Relaxed structures from a DFT study of the gas-phase oxidative addition Ir(C2H4)Cp + HI → IrH(C2H4)CpI

They can include metastable forms and fragments. Learned potentials proposed many of the starting structures.

A free molecule (7 C, 10 H, 1 I and 1 Ir atoms, singlet), relaxed in ωB97X-D3(BJ):
19
pbc="F F F"
Ir 0.507 0.227 0.031
C -0.246 1.268 -1.686
H -0.036 2.339 -1.652
H -1.297 1.005 -1.839
C 0.763 0.362 -2.093
H 1.747 0.756 -2.361
H 0.497 -0.58 -2.582
C 0.39 -0.843 1.932
H 1.221 -0.919 2.631
C 0.088 -1.746 0.853
H 0.654 -2.633 0.575
C -1.097 -1.268 0.206
H -1.59 -1.734 -0.647
C -1.571 -0.114 0.931
H -2.457 0.474 0.696
C -0.654 0.148 1.973
H -0.693 0.992 2.661
H 1.996 -0.172 -0.264
I 1.779 2.438 0.633

The reactants' complex (7 C, 10 H, 1 I and 1 Ir atoms, singlet), relaxed in ωB97X-D3(BJ):
19
pbc="F F F"
Ir -0.247 -0.266 -0.071
C -1.604 0.796 -1.263
H -1.696 1.852 -0.981
H -2.578 0.327 -1.451
C -0.465 0.375 -2.051
H 0.28 1.122 -2.351
H -0.608 -0.402 -2.814
C 0.802 -0.925 1.76
H 0.723 -1.932 2.17
C 1.808 -0.489 0.831
H 2.628 -1.085 0.435
C 1.512 0.873 0.525
H 2.067 1.514 -0.16
C 0.377 1.287 1.321
H -0.055 2.287 1.331
C -0.034 0.183 2.129
H -0.83 0.177 2.87
I -1.521 -2.421 -0.615
H -0.559 -3.272 -1.613
